Relaxed point defects in K2SmP2S7 (C2)

Each is one defect in a periodic cell, named by the atoms that it adds and removes. Nearby atoms may have rearranged, and its site needn't be the most stable one. Unless it was free, the lattice is the bulk crystal's, which may come from another functional.

K in place of one S atom (K9P8S27Sm4, charge +1), loosely relaxed in r2SCAN+rVV10:
48
Lattice="-0.3767 6.6941 -8.4775 0.3767 6.6941 8.4775 11.1004 3.3471 1.8567" pbc="T T T"
K 0.069 6.562 -6.513
P 4.132 6.883 -5.951
S 3.396 8.619 -5.16
K 6.549 9.821 -4.334
K 4.158 6.48 -2.435
S 7.628 5.186 -1.722
S 4.657 9.914 -1.689
S 7.298 11.897 -1.743
S 7.751 8.651 -1.292
P 0.5 9.92 -0.897
P 6.521 10.217 -0.915
S 1.621 11.599 -0.904
S 1.706 8.315 -0.689
P 0.602 3.338 -0.625
S 10.206 13.027 -0.488
S 1.824 4.96 -0.441
S 10.569 6.64 -0.426
S 1.758 1.682 -0.322
K 10.435 9.854 -0.098
S 4.824 13.972 0.532
S 4.813 7.3 0.557
Sm 3.786 3.31 0.779
Sm 7.711 6.619 0.827
Sm 7.575 13.21 0.801
Sm 3.442 9.966 0.88
S 6.516 3.915 1.07
S 6.269 10.6 1.095
K 0.64 6.883 2.005
S 0.57 10.091 2.429
S 9.228 15.016 2.4
P 4.541 6.932 2.547
S 9.249 8.416 2.452
S 9.278 5.088 2.647
S 9.231 11.727 2.658
P 10.361 13.381 2.78
S 3.386 5.276 2.89
S 3.191 12.08 2.85
P 10.393 6.789 3.02
S 6.355 6.635 3.378
S 3.574 8.521 3.353
S 6.306 13.213 3.379
K 1.218 3.491 3.834
K 6.941 9.828 4.096
K 4.547 6.498 6.034
S 5.252 9.999 6.718
S 8.256 8.595 7.191
P 7.125 10.238 7.53
K 10.708 10.192 8.429

K in place of one S atom (K9P8S27Sm4, charge +3), loosely relaxed in r2SCAN+rVV10:
48
Lattice="-0.3767 6.6941 -8.4775 0.3767 6.6941 8.4775 11.1004 3.3471 1.8567" pbc="T T T"
K 0.425 6.665 -6.399
P 4.181 6.814 -5.781
S 3.049 8.346 -5.107
S 6.034 6.791 -4.954
K 6.83 9.883 -4.238
K 2.54 10.566 -3.302
K 4.157 6.314 -2.297
S 7.437 5.159 -1.607
S 7.547 11.916 -1.629
S 7.661 8.611 -1.167
P 0.564 3.321 -0.925
S 1.688 1.64 -0.765
P 0.722 10.05 -0.828
S 1.915 8.398 -0.747
S 1.717 4.952 -0.646
S 10.349 6.669 -0.581
S 10.641 13.503 -0.579
P 7.101 10.358 -0.542
S 1.97 11.642 -0.452
K 10.638 10.027 -0.271
S 4.958 7.46 0.702
S 4.774 13.874 0.695
Sm 3.409 3.166 0.901
Sm 7.643 6.402 0.943
Sm 7.627 13.551 0.97
S 6.306 3.793 1.196
S 6.239 10.754 1.179
Sm 3.319 9.758 1.287
K 0.35 6.596 2.077
S 9.316 11.705 2.353
S 0.597 3.31 2.451
S 9.211 8.25 2.485
S 0.602 9.806 2.511
S 9.358 4.934 2.598
S 3.136 5.409 2.598
P 4.537 6.866 2.64
S 9.449 15.013 2.598
P 10.429 6.647 2.766
P 10.5 13.294 2.775
S 3.562 11.821 3.203
S 6.289 6.349 3.516
S 3.717 8.429 3.663
K 6.961 9.857 4.209
K 4.729 6.946 6.216
S 5.065 9.987 6.853
S 8.094 8.606 7.214
P 6.918 10.21 7.651
K 10.74 10.089 8.284

K in place of one S atom (K9P8S27Sm4, charge -1), loosely relaxed in r2SCAN+rVV10:
48
Lattice="-0.3767 6.6941 -8.4775 0.3767 6.6941 8.4775 11.1004 3.3471 1.8567" pbc="T T T"
K 0.437 6.556 -6.52
P 4.036 6.807 -5.831
S 2.939 8.629 -5.258
S 5.955 6.798 -5.026
K 6.476 10.001 -4.338
K 4.182 6.481 -2.399
S 7.614 5.186 -1.683
S 4.697 9.948 -1.684
S 7.329 11.941 -1.691
S 7.783 8.667 -1.291
P 6.557 10.237 -0.912
S 1.624 11.608 -0.874
P 0.506 9.93 -0.846
P 0.611 3.345 -0.686
S 1.724 8.336 -0.674
S 1.766 1.685 -0.505
S 1.83 4.958 -0.459
S 10.505 6.679 -0.442
S 10.165 13.028 -0.391
K 10.428 9.887 -0.04
S 4.84 7.267 0.58
S 4.746 13.855 0.589
Sm 3.762 3.241 0.89
Sm 7.68 6.628 0.885
Sm 7.506 13.281 0.918
Sm 3.514 9.948 0.987
S 6.514 3.866 1.08
S 6.347 10.575 1.11
K 0.811 6.901 1.978
S 9.28 8.399 2.499
S 0.592 10.094 2.474
S 9.263 15.039 2.493
S 9.333 5.048 2.648
P 4.537 6.878 2.604
S 9.247 11.722 2.706
P 10.373 13.383 2.844
S 3.466 5.034 2.955
P 10.444 6.754 2.993
S 3.476 11.656 3.118
S 6.425 6.678 3.412
S 3.563 8.567 3.36
K 0.99 3.755 3.888
K 6.853 9.916 4.077
K 4.572 6.538 6.046
S 5.253 9.976 6.717
S 8.273 8.591 7.209
P 7.104 10.22 7.531
K 10.681 10.201 8.492

K in place of one S atom (K9P8S27Sm4, charge -3), loosely relaxed in r2SCAN+rVV10:
48
Lattice="-0.3767 6.6941 -8.4775 0.3767 6.6941 8.4775 11.1004 3.3471 1.8567" pbc="T T T"
K 0.61 6.59 -6.574
P 4.24 6.824 -5.65
S 3.048 8.362 -4.922
S 6.12 6.743 -4.841
K 7.065 9.885 -4.268
K 3.53 10.367 -2.712
K 4.157 6.411 -2.271
S 6.733 11.817 -1.715
S 4.708 3.413 -1.488
S 7.555 5.13 -1.504
P 0.466 10.009 -1.416
S 7.616 8.648 -1.225
P 0.647 3.329 -0.933
S 1.788 8.422 -0.944
P 6.124 10.059 -0.763
S 1.736 1.644 -0.696
P 6.571 3.553 -0.689
S 10.543 6.685 -0.669
S 9.924 12.709 -0.703
S 1.793 4.966 -0.605
S 2.688 11.963 -0.359
K 10.415 9.818 -0.059
S 4.745 7.364 0.638
Sm 7.552 13.073 0.82
Sm 7.477 6.705 0.911
S 4.924 14.125 0.881
Sm 3.445 9.941 1.052
Sm 3.412 3.226 1.225
S 6.263 4.017 1.299
S 6.339 10.521 1.27
K 0.845 6.739 1.91
S 0.681 10.065 2.171
S 9.352 14.994 2.214
S 0.57 3.29 2.414
S 9.306 4.988 2.362
P 10.539 13.353 2.444
S 9.306 8.326 2.5
S 9.367 11.692 2.572
P 10.43 6.645 2.705
P 4.454 6.919 2.754
S 3.167 4.989 3.18
S 3.644 11.761 3.272
S 6.418 6.814 3.518
S 3.464 8.575 3.565
K 6.789 10.028 4.259
K 4.679 7.115 6.245
S 8.05 8.584 7.371
K 10.956 9.924 8.217

K in place of one S atom (K9P8S27Sm4, charge +2, atomic moments summing to 0.6 μB), relaxed in r2SCAN+rVV10:
48
Lattice="-0.3767 6.6941 -8.4775 0.3767 6.6941 8.4775 11.1004 3.3471 1.8567" pbc="T T T"
K 0.277 6.676 -6.45
P 4.24 6.849 -5.749
S 3.559 8.601 -4.989
K 6.697 9.799 -4.246
K 2.073 10.509 -3.439
K 4.235 6.336 -2.313
S 7.194 11.895 -1.651
S 7.545 5.114 -1.633
S 7.697 8.632 -1.19
P 0.648 3.299 -0.952
S 1.776 1.626 -0.763
S 1.797 4.937 -0.682
P 0.625 9.974 -0.743
P 6.564 10.226 -0.711
S 10.446 6.645 -0.607
S 1.89 8.391 -0.622
S 1.82 11.636 -0.557
S 10.439 13.278 -0.444
K 10.483 9.958 -0.141
S 4.933 7.496 0.634
S 4.795 13.893 0.717
Sm 3.51 3.185 0.902
Sm 7.678 6.52 0.851
Sm 7.629 13.281 0.913
S 6.341 3.907 1.178
Sm 3.425 9.95 1.237
S 6.278 10.67 1.265
K 0.556 6.676 2.024
S 0.718 3.252 2.401
S 9.348 8.281 2.49
S 9.354 4.986 2.576
P 4.596 6.953 2.591
S 0.626 9.969 2.569
S 9.324 11.683 2.61
S 9.344 14.99 2.567
S 3.278 5.417 2.66
P 10.505 6.639 2.734
P 10.451 13.333 2.891
S 3.297 12.069 3.175
S 6.38 6.516 3.434
S 6.447 13.187 3.505
S 3.725 8.511 3.578
K 7.076 9.771 4.244
K 4.763 6.888 6.168
S 5.144 9.973 6.845
S 8.138 8.56 7.3
P 6.996 10.201 7.662
K 10.723 10.063 8.359

K in place of one S atom (K9P8S27Sm4, charge -2, atomic moments summing to 0.5 μB), loosely relaxed in r2SCAN+rVV10:
48
Lattice="-0.3767 6.6941 -8.4775 0.3767 6.6941 8.4775 11.1004 3.3471 1.8567" pbc="T T T"
K 0.581 6.613 -6.572
P 4.233 6.844 -5.665
S 6.102 6.708 -4.857
S 3.086 8.42 -4.948
K 7.096 9.787 -4.233
K 3.5 10.455 -2.763
K 4.136 6.445 -2.286
S 6.681 11.754 -1.71
S 4.723 3.445 -1.497
S 7.591 5.106 -1.509
P 0.463 10.006 -1.437
S 7.532 8.604 -1.179
S 1.806 8.434 -0.962
P 0.636 3.343 -0.9
S 1.743 1.667 -0.696
P 6.596 3.534 -0.702
P 6.066 10.035 -0.711
S 9.922 12.695 -0.718
S 1.786 4.983 -0.604
S 10.483 6.678 -0.603
S 2.664 11.988 -0.374
K 10.377 9.81 -0.048
S 4.735 7.281 0.695
Sm 7.55 13.06 0.812
Sm 7.553 6.634 0.913
S 4.918 14.128 0.865
Sm 3.413 9.973 1.018
Sm 3.452 3.226 1.132
S 6.319 3.974 1.292
S 6.293 10.53 1.308
K 0.777 6.766 1.891
S 0.679 10.066 2.158
S 9.344 14.987 2.193
S 0.661 3.319 2.444
P 10.538 13.353 2.425
S 9.353 4.989 2.475
S 9.283 8.307 2.56
S 9.363 11.694 2.559
P 4.473 6.914 2.726
P 10.464 6.664 2.772
S 3.288 5.218 3.047
S 3.567 11.835 3.253
S 6.352 6.704 3.511
S 3.498 8.495 3.558
K 6.875 10.01 4.277
K 4.714 7.14 6.277
S 8.045 8.558 7.339
K 10.941 9.937 8.237

Sm in place of one K atom (K7P8S28Sm5, charge +2), loosely relaxed in r2SCAN+rVV10:
48
Lattice="-0.3767 6.6941 -8.4775 0.3767 6.6941 8.4775 11.1004 3.3471 1.8567" pbc="T T T"
Sm 0.249 6.569 -7.149
P 4.156 7.026 -5.84
S 3.482 8.693 -4.939
K 6.539 9.835 -4.223
K 4.175 6.528 -2.337
S 7.483 5.174 -1.611
S 4.708 9.955 -1.557
S 7.431 11.861 -1.617
S 7.769 8.637 -1.095
P 0.612 3.265 -0.851
P 0.566 9.995 -0.897
P 6.565 3.556 -0.803
P 6.562 10.233 -0.769
S 1.731 11.695 -0.753
S 1.793 1.579 -0.739
S 1.752 4.902 -0.567
S 1.76 8.403 -0.59
S 10.414 13.265 -0.571
S 10.431 6.651 -0.512
K 10.45 9.997 -0.14
S 4.789 7.317 0.66
S 4.857 14.104 0.651
Sm 7.594 13.253 0.828
Sm 7.613 6.581 0.88
Sm 3.549 3.278 1.004
Sm 3.514 9.989 1.015
S 6.325 3.977 1.199
S 6.317 10.67 1.231
K 0.738 6.768 2.032
S 9.341 15.133 2.434
S 0.798 2.709 2.457
S 9.394 4.834 2.532
S 0.617 10.441 2.451
P 4.492 6.912 2.651
S 9.431 8.137 2.85
S 9.317 11.805 2.763
S 3.023 12.304 2.782
P 10.435 13.457 2.788
P 10.54 6.475 2.866
S 3.311 5.301 3.029
S 6.359 6.658 3.439
S 6.304 13.152 3.44
S 3.565 8.545 3.453
K 6.909 9.782 4.265
K 4.65 6.504 6.114
S 5.08 10.028 6.882
S 8.092 8.615 7.304
K 10.809 10.074 7.88

Sm in place of one K atom (K7P8S28Sm5, charge +1, atomic moments summing to 0.5 μB), loosely relaxed in r2SCAN+rVV10:
48
Lattice="-0.3767 6.6941 -8.4775 0.3767 6.6941 8.4775 11.1004 3.3471 1.8567" pbc="T T T"
Sm 0.323 6.571 -7.159
P 4.172 7.017 -5.821
S 3.495 8.69 -4.93
K 6.575 9.834 -4.228
K 4.142 6.534 -2.311
S 7.482 5.17 -1.599
S 4.694 9.947 -1.57
S 7.425 11.855 -1.608
S 7.762 8.639 -1.071
P 0.596 9.984 -0.963
P 0.641 3.279 -0.926
P 6.552 3.554 -0.799
P 6.539 10.232 -0.765
S 1.804 1.531 -0.689
S 1.773 11.715 -0.706
S 1.762 4.943 -0.554
S 1.754 8.358 -0.598
S 10.378 13.279 -0.599
S 10.349 6.683 -0.515
K 10.439 10.001 -0.111
S 4.804 7.324 0.678
S 4.879 14.098 0.67
Sm 7.6 13.253 0.834
Sm 7.619 6.578 0.898
Sm 3.504 3.258 1.001
Sm 3.473 9.985 1.001
S 6.302 3.975 1.202
S 6.282 10.677 1.233
K 0.73 6.762 2.036
S 0.806 2.763 2.43
S 0.629 10.385 2.414
S 9.351 15.114 2.4
S 9.4 4.853 2.523
P 4.491 6.913 2.665
S 9.328 11.793 2.706
P 10.462 13.446 2.728
P 10.568 6.489 2.806
S 9.435 8.145 2.816
S 3.049 12.285 2.831
S 3.313 5.298 3.037
S 6.354 6.666 3.465
S 3.559 8.546 3.46
S 6.322 13.152 3.467
K 6.917 9.801 4.256
K 4.609 6.523 6.148
S 5.072 10.023 6.876
S 8.085 8.615 7.308
K 10.794 10.087 7.952

Sm in place of one P atom (K8P7S28Sm5, charge +2), loosely relaxed in r2SCAN+rVV10:
48
Lattice="-0.3767 6.6941 -8.4775 0.3767 6.6941 8.4775 11.1004 3.3471 1.8567" pbc="T T T"
K 0.351 6.557 -6.727
P 4.074 6.866 -5.676
S 5.95 6.598 -4.939
S 3.148 8.506 -4.841
K 6.969 9.636 -4.22
Sm 2.609 10.518 -2.802
K 4.098 6.311 -2.314
S 4.889 9.421 -1.686
S 0.204 9.534 -1.674
S 7.282 11.864 -1.648
S 7.454 5.157 -1.484
S 4.609 3.432 -1.418
S 1.827 8.384 -1.152
S 7.908 8.663 -0.989
P 0.556 3.372 -0.751
P 6.599 10.17 -0.784
P 6.496 3.561 -0.681
S 2.491 11.96 -0.733
S 1.718 1.733 -0.634
S 10.401 6.725 -0.451
S 1.675 5.038 -0.427
K 10.556 9.881 -0.238
S 4.587 7.187 0.77
Sm 7.283 13.282 0.843
S 4.635 14.12 0.848
Sm 3.403 9.934 0.871
Sm 7.543 6.568 0.998
Sm 3.362 3.315 1.136
S 6.142 10.622 1.165
S 6.285 3.901 1.336
S 0.631 9.943 1.802
S 9.384 14.953 1.855
K 0.471 6.728 2.026
P 10.403 13.256 2.175
S 9.171 11.674 2.266
S 0.558 3.182 2.601
S 9.262 4.972 2.608
S 9.212 8.274 2.706
P 4.398 6.957 2.795
P 10.377 6.637 2.911
S 3.3 11.944 3.116
S 3.091 5.37 3.204
S 3.545 8.62 3.533
S 6.236 6.61 3.551
K 6.803 9.951 4.255
K 4.87 7.168 6.269
S 7.913 8.578 7.266
K 10.773 10.266 8.091

Sm in place of one P atom (K8P7S28Sm5, charge +4), loosely relaxed in r2SCAN+rVV10:
48
Lattice="-0.3767 6.6941 -8.4775 0.3767 6.6941 8.4775 11.1004 3.3471 1.8567" pbc="T T T"
K 0.221 6.571 -6.462
P 4.293 6.821 -5.673
S 3.702 8.645 -4.801
K 6.876 9.583 -4.233
Sm 1.807 10.244 -3.691
K 4.365 6.368 -2.209
S 7.194 11.865 -1.767
S 4.753 3.306 -1.484
S 7.51 5.189 -1.491
S 4.644 10.022 -1.514
S 1.729 11.595 -1.265
S 9.116 12.239 -1.237
S 7.758 8.606 -1.14
S 1.245 9.622 -0.917
P 0.672 3.336 -0.729
P 6.621 3.542 -0.698
P 6.517 10.107 -0.733
S 1.796 1.659 -0.537
S 1.803 4.997 -0.372
S 10.503 6.712 -0.408
K 10.543 9.773 -0.035
S 4.633 7.368 0.791
Sm 7.584 13.259 0.841
S 4.778 13.94 0.814
Sm 3.579 3.25 1.045
Sm 7.59 6.58 0.99
Sm 3.509 10.059 1.137
S 6.391 10.578 1.247
S 6.368 3.93 1.315
S 9.675 14.893 1.996
K 0.499 6.73 2.249
S 0.775 10.01 2.253
S 9.515 11.647 2.389
P 10.668 13.249 2.516
S 0.698 3.131 2.585
S 9.296 4.975 2.691
P 4.518 7.049 2.803
S 9.317 8.279 2.756
P 10.42 6.622 2.891
S 3.192 5.41 3.065
S 3.322 12.085 3.223
S 6.513 13.154 3.534
S 6.321 6.609 3.551
S 3.676 8.668 3.639
K 6.969 9.848 4.346
K 4.666 6.875 6.258
S 8.14 8.616 7.341
K 10.702 10.325 8.189

Sm in place of one P atom (K8P7S28Sm5, charge -2), relaxed in r2SCAN+rVV10:
48
Lattice="-0.3767 6.6941 -8.4775 0.3767 6.6941 8.4775 11.1004 3.3471 1.8567" pbc="T T T"
K 0.299 6.508 -6.603
P 4.195 6.951 -5.69
S 3.383 8.667 -4.871
K 6.711 9.701 -4.265
K 4.172 6.429 -2.249
Sm 1.41 10.032 -2.205
S 4.741 9.597 -1.662
S 7.274 11.803 -1.721
S 4.608 3.331 -1.553
S 7.284 5.312 -1.58
S 7.836 8.682 -0.958
S 9.994 13.411 -0.957
P 0.584 3.272 -0.861
P 6.474 3.625 -0.792
P 6.476 10.198 -0.802
S 1.725 1.624 -0.681
S 1.962 8.064 -0.672
S 1.668 4.954 -0.638
S 2.224 11.885 -0.591
S 10.366 6.578 -0.513
K 10.467 10.09 -0.153
Sm 7.745 13.275 0.745
S 4.885 7.308 0.799
S 4.839 14.158 0.816
Sm 3.408 3.259 1.039
Sm 7.619 6.565 0.971
Sm 3.317 9.886 0.968
S 6.13 10.75 1.146
S 6.255 3.996 1.226
K 0.61 6.784 1.95
S 0.695 9.967 2.188
P 10.761 13.359 2.207
S 9.41 11.713 2.318
S 9.389 14.981 2.342
S 0.748 3.199 2.442
S 9.319 4.971 2.668
S 9.335 8.276 2.657
P 10.474 6.617 2.84
P 4.557 6.915 2.778
S 3.23 5.366 3.051
S 3.327 12.096 3.14
S 6.426 13.299 3.519
S 6.377 6.504 3.585
S 3.741 8.566 3.609
K 6.915 9.986 4.159
K 4.763 6.712 6.29
S 8.062 8.767 7.251
K 10.79 9.954 8.373

Sm in place of one P atom (K8P7S28Sm5, charge -4), loosely relaxed in r2SCAN+rVV10:
48
Lattice="-0.3767 6.6941 -8.4775 0.3767 6.6941 8.4775 11.1004 3.3471 1.8567" pbc="T T T"
K 0.186 6.625 -6.135
S 2.924 8.619 -5.112
K 6.226 9.567 -4.402
K 4.086 6.619 -2.467
S 7.159 11.924 -1.757
S 4.842 3.603 -1.746
S 7.595 5.356 -1.644
S 4.618 9.759 -1.595
P 0.582 10.161 -1.246
S 7.795 8.799 -1.064
P 0.678 3.388 -0.872
P 6.687 3.686 -0.915
P 6.407 10.289 -0.851
S 1.749 8.464 -0.791
S 1.76 1.697 -0.66
S 10.143 13.002 -0.689
S 1.842 5.017 -0.563
S 10.513 6.714 -0.569
K 10.603 9.978 -0.156
S 2.592 12.179 0.291
S 5.202 14.424 0.299
S 4.781 7.278 0.727
Sm 7.632 6.642 0.839
Sm 7.587 13.341 0.829
Sm 3.635 3.151 0.977
S 6.452 4.063 1.111
S 6.145 10.778 1.152
Sm 3.232 9.845 1.253
K 0.704 6.694 1.955
S 0.504 9.943 2.328
S 9.283 8.373 2.449
S 9.389 11.629 2.359
Sm 4.225 13.093 2.393
S 9.368 15.035 2.385
S 0.502 3.399 2.493
S 9.352 5.047 2.501
P 10.493 13.319 2.505
P 4.577 6.788 2.723
P 10.445 6.73 2.762
S 3.42 5.162 3.039
S 6.449 6.499 3.458
S 6.625 13.183 3.494
S 3.717 8.36 3.654
S 3.003 11.27 3.861
K 6.885 10.038 4.119
K 4.521 6.386 6.246
S 8.32 8.822 7.167
K 10.975 9.962 8.414

Sm in place of one P atom (K8P7S28Sm5, charge +1, atomic moments summing to 0.6 μB), loosely relaxed in r2SCAN+rVV10:
48
Lattice="-0.3767 6.6941 -8.4775 0.3767 6.6941 8.4775 11.1004 3.3471 1.8567" pbc="T T T"
K 0.301 6.543 -6.717
P 4.108 6.878 -5.685
S 3.265 8.573 -4.877
K 6.927 9.607 -4.197
Sm 2.617 10.534 -2.855
K 4.028 6.336 -2.313
S 0.222 9.484 -2.216
S 4.857 9.416 -1.646
S 7.262 11.847 -1.624
S 7.498 5.144 -1.479
S 4.643 3.439 -1.443
S 1.778 8.449 -1.281
S 7.889 8.672 -0.927
P 0.55 3.369 -0.746
P 6.527 3.555 -0.685
P 6.554 10.169 -0.744
S 2.411 11.977 -0.748
S 1.728 1.739 -0.619
S 1.664 5.041 -0.426
S 10.399 6.685 -0.448
K 10.576 9.873 -0.28
S 4.59 7.224 0.771
S 4.707 14.116 0.841
Sm 3.251 9.949 0.856
Sm 7.384 13.255 0.894
Sm 7.539 6.56 1.004
Sm 3.381 3.312 1.112
S 6.062 10.64 1.188
S 6.288 3.91 1.327
K 0.43 6.765 2.015
S 0.585 9.959 2.051
S 9.328 14.957 2.057
S 9.289 11.657 2.192
P 10.521 13.3 2.225
S 0.555 3.176 2.605
S 9.258 4.971 2.621
S 9.208 8.263 2.718
P 4.39 6.966 2.788
P 10.38 6.632 2.919
S 3.049 5.399 3.147
S 3.257 12.014 3.114
S 6.218 6.558 3.557
S 3.582 8.632 3.559
S 6.338 13.247 3.564
K 6.84 9.947 4.227
K 4.888 7.151 6.294
S 7.944 8.567 7.286
K 10.812 10.138 8.228

Sm in place of one P atom (K8P7S28Sm5, charge +3, atomic moments summing to 0.6 μB), loosely relaxed in r2SCAN+rVV10:
48
Lattice="-0.3767 6.6941 -8.4775 0.3767 6.6941 8.4775 11.1004 3.3471 1.8567" pbc="T T T"
K 0.169 6.538 -6.467
P 4.252 6.792 -5.733
S 3.69 8.617 -4.863
K 6.882 9.486 -4.228
Sm 1.951 10.256 -3.628
K 4.302 6.402 -2.249
S 7.201 11.861 -1.819
S 4.724 9.851 -1.63
S 4.761 3.351 -1.482
S 7.526 5.219 -1.483
S 9.107 12.255 -1.245
S 7.871 8.651 -1.095
S 1.492 9.336 -1.14
S 1.744 11.429 -1.145
P 6.545 10.108 -0.782
P 0.667 3.341 -0.681
P 6.636 3.571 -0.701
S 1.805 1.668 -0.515
S 1.813 5.002 -0.372
S 10.482 6.713 -0.348
K 10.539 9.872 0.115
S 4.691 7.351 0.749
Sm 7.571 13.256 0.842
S 4.794 13.98 0.769
Sm 7.64 6.604 1.007
Sm 3.429 10.024 0.975
Sm 3.593 3.277 1.057
S 6.307 10.601 1.18
S 6.394 3.952 1.316
S 0.753 10.015 2.241
S 9.433 14.949 2.164
K 0.524 6.815 2.259
S 9.336 11.678 2.536
S 0.771 3.139 2.617
P 10.538 13.287 2.56
S 9.304 5.012 2.775
P 4.544 7.078 2.763
S 9.37 8.306 2.83
P 10.458 6.64 2.971
S 3.235 5.452 3.059
S 3.25 12.081 3.092
S 6.347 6.677 3.542
S 6.442 13.079 3.51
S 3.683 8.708 3.552
K 6.96 9.881 4.311
K 4.622 6.898 6.224
S 8.129 8.636 7.323
K 10.702 10.25 8.328

Sm in place of one P atom (K8P7S28Sm5, charge -1, atomic moments summing to 0.6 μB), loosely relaxed in r2SCAN+rVV10:
48
Lattice="-0.3767 6.6941 -8.4775 0.3767 6.6941 8.4775 11.1004 3.3471 1.8567" pbc="T T T"
K 0.307 6.486 -6.707
P 4.167 6.917 -5.695
S 3.442 8.683 -4.875
K 6.715 9.725 -4.243
Sm 1.719 10.062 -2.699
K 4.176 6.382 -2.266
S 4.835 9.566 -1.708
S 7.319 11.84 -1.691
S 4.649 3.327 -1.52
S 7.35 5.279 -1.542
S 1.95 8.193 -0.948
S 7.902 8.7 -0.906
P 0.586 3.298 -0.759
P 6.522 3.601 -0.762
P 6.534 10.201 -0.797
S 2.167 11.824 -0.846
S 1.749 1.663 -0.623
S 1.686 4.975 -0.538
S 10.203 13.384 -0.496
S 10.373 6.611 -0.413
K 10.512 10.106 -0.13
S 4.808 7.221 0.771
Sm 3.267 9.888 0.763
Sm 7.618 13.26 0.786
S 4.793 14.133 0.813
Sm 7.618 6.576 1.008
Sm 3.444 3.292 1.066
S 6.077 10.724 1.134
S 6.3 3.962 1.257
K 0.679 6.839 1.89
S 0.667 9.987 2.048
P 10.532 13.344 2.22
S 9.305 11.673 2.372
S 9.282 14.992 2.371
S 0.749 3.132 2.554
S 9.305 4.978 2.723
P 4.506 6.929 2.77
S 9.344 8.278 2.786
P 10.464 6.613 2.945
S 3.217 5.342 3.124
S 3.278 12.089 3.107
S 3.638 8.59 3.507
S 6.396 13.254 3.513
S 6.338 6.59 3.583
K 6.835 9.957 4.171
K 4.756 6.795 6.273
S 8.078 8.718 7.274
K 10.824 9.961 8.395

Sm in place of one P atom (K8P7S28Sm5, charge -3, atomic moments summing to 0.6 μB), loosely relaxed in r2SCAN+rVV10:
48
Lattice="-0.3767 6.6941 -8.4775 0.3767 6.6941 8.4775 11.1004 3.3471 1.8567" pbc="T T T"
K 0.175 6.675 -6.164
S 2.869 8.565 -5.168
K 6.268 9.639 -4.377
K 4.116 6.631 -2.492
S 4.813 3.608 -1.758
S 7.587 5.337 -1.65
S 7.352 11.896 -1.672
S 4.688 9.792 -1.591
S 7.821 8.768 -0.999
P 0.735 10.179 -0.981
P 0.644 3.418 -0.879
P 6.658 3.675 -0.935
P 6.477 10.286 -0.811
S 1.732 1.727 -0.702
S 1.799 8.442 -0.696
S 10.483 13.416 -0.654
S 1.814 5.042 -0.567
S 10.495 6.769 -0.583
K 10.577 10.127 -0.237
S 2.335 11.976 0.141
S 5.09 14.313 0.16
S 4.793 7.251 0.752
Sm 7.573 13.457 0.813
Sm 3.61 3.139 0.926
Sm 7.624 6.6 0.856
S 6.44 3.986 1.098
S 6.137 10.807 1.173
Sm 3.325 9.773 1.349
K 0.647 6.651 1.997
S 9.371 11.682 2.253
Sm 4.234 13.1 2.319
S 9.244 8.376 2.444
S 0.448 9.879 2.444
S 9.397 15.062 2.443
S 0.453 3.4 2.504
S 9.349 5.038 2.489
P 10.475 13.338 2.623
P 4.575 6.713 2.739
P 10.415 6.741 2.759
S 3.401 5.097 3.019
S 6.592 13.28 3.44
S 6.441 6.412 3.475
S 3.71 8.267 3.696
S 3.066 11.22 3.758
K 6.89 10.065 4.116
K 4.488 6.22 6.167
S 8.286 8.81 7.138
K 10.895 10.058 8.377

Sm in place of one S atom (K8P8S27Sm5, charge +1), loosely relaxed in r2SCAN+rVV10:
48
Lattice="-0.3767 6.6941 -8.4775 0.3767 6.6941 8.4775 11.1004 3.3471 1.8567" pbc="T T T"
K 0.443 6.625 -6.657
P 4.307 6.892 -5.646
S 3.618 8.639 -4.766
K 7.153 9.418 -4.333
Sm 3.307 10.507 -2.528
K 4.334 6.501 -2.249
S 6.036 11.372 -2.227
P 0.447 9.931 -1.653
S 4.746 3.591 -1.391
S 7.744 5.054 -1.421
S 7.141 8.376 -1.265
S 1.929 8.46 -1.163
S 9.897 12.666 -0.876
P 0.68 3.39 -0.829
P 5.791 9.875 -0.827
S 1.835 1.741 -0.635
P 6.637 3.556 -0.643
S 1.801 5.056 -0.519
S 10.53 6.711 -0.533
S 2.743 11.943 -0.479
K 10.308 9.77 -0.084
Sm 7.586 13.169 0.807
S 4.566 7.148 0.887
S 4.901 14.18 0.893
Sm 7.557 6.596 0.99
Sm 3.435 9.915 1.133
S 6.238 10.607 1.075
Sm 3.489 3.359 1.156
S 6.397 3.943 1.369
K 0.69 6.722 2.027
S 0.724 10.035 2.018
S 9.463 14.996 2.023
P 10.608 13.333 2.265
S 9.418 11.705 2.429
S 0.715 3.272 2.502
S 9.373 5.011 2.581
S 9.313 8.288 2.646
P 10.513 6.66 2.834
P 4.466 6.958 2.922
S 3.398 12.09 3.218
S 3.266 5.313 3.385
S 6.55 13.136 3.5
S 6.354 6.76 3.589
S 3.555 8.583 3.695
K 6.922 9.961 4.241
K 4.816 7.345 6.344
S 7.966 8.525 7.302
K 10.918 10.131 8.138

Sm in place of one S atom (K8P8S27Sm5, charge +5), loosely relaxed in r2SCAN+rVV10:
48
Lattice="-0.3767 6.6941 -8.4775 0.3767 6.6941 8.4775 11.1004 3.3471 1.8567" pbc="T T T"
K 0.36 6.55 -6.645
P 4.254 6.778 -5.718
S 3.722 8.607 -4.837
K 6.84 9.689 -4.212
Sm 1.927 10.207 -3.703
K 4.219 6.262 -2.279
S 7.358 11.859 -1.695
S 4.728 3.322 -1.526
S 7.488 5.205 -1.501
S 1.978 8.479 -1.104
S 7.639 8.554 -1.124
P 0.674 10.046 -1.015
S 1.95 11.647 -0.978
P 0.616 3.374 -0.781
S 10.524 13.419 -0.761
S 1.766 1.718 -0.699
P 6.588 3.558 -0.737
P 7.015 10.3 -0.573
S 1.728 5.029 -0.428
S 10.372 6.744 -0.412
K 10.65 9.911 -0.34
S 4.768 7.343 0.769
S 4.717 13.939 0.775
Sm 7.543 13.449 0.875
Sm 3.503 3.258 0.975
Sm 7.641 6.457 1.059
Sm 3.333 9.833 1.182
S 6.198 10.688 1.181
S 6.355 3.846 1.29
K 0.406 6.69 2.158
S 9.375 11.665 2.221
S 0.647 9.887 2.305
S 9.414 14.987 2.365
S 0.822 3.043 2.499
P 10.476 13.301 2.613
S 9.359 4.927 2.715
P 4.53 6.983 2.775
S 9.296 8.218 2.813
S 3.146 5.423 2.948
P 10.459 6.597 2.895
S 3.308 12.02 3.174
S 6.48 13.136 3.486
S 6.302 6.532 3.596
S 3.671 8.609 3.624
K 6.988 9.865 4.304
K 4.649 6.991 6.225
S 8.108 8.636 7.27
K 10.738 10.232 8.219
